Relaxed crystal structures

Sr2NF (Fd-3m), relaxed in r2SCAN:
{"group": "Fd-3m", "origin": 2, "cell": {"a": 10.643}, "sites": [["Sr", "32e", 0.2411, 0.2411, 0.2411], ["N", "16c", 0, 0, 0], ["F", "16d", 0.5, 0.5, 0.5]]}

SrAgSeF (P4/nmm), relaxed in r2SCAN:
{"group": "P4/nmm", "origin": 2, "cell": {"a": 4.159, "c": 9.328}, "sites": [["Sr", "2c", 0.25, 0.25, 0.1477], ["Ag", "2b", 0.75, 0.25, 0.5], ["Se", "2c", 0.25, 0.25, 0.6975], ["F", "2a", 0.75, 0.25, 0]]}

SrCdPF (P4/nmm), relaxed in r2SCAN:
{"group": "P4/nmm", "origin": 2, "cell": {"a": 4.219, "c": 9.096}, "sites": [["Sr", "2c", 0.25, 0.25, 0.1468], ["Cd", "2b", 0.75, 0.25, 0.5], ["P", "2c", 0.25, 0.25, 0.6838], ["F", "2a", 0.75, 0.25, 0]]}
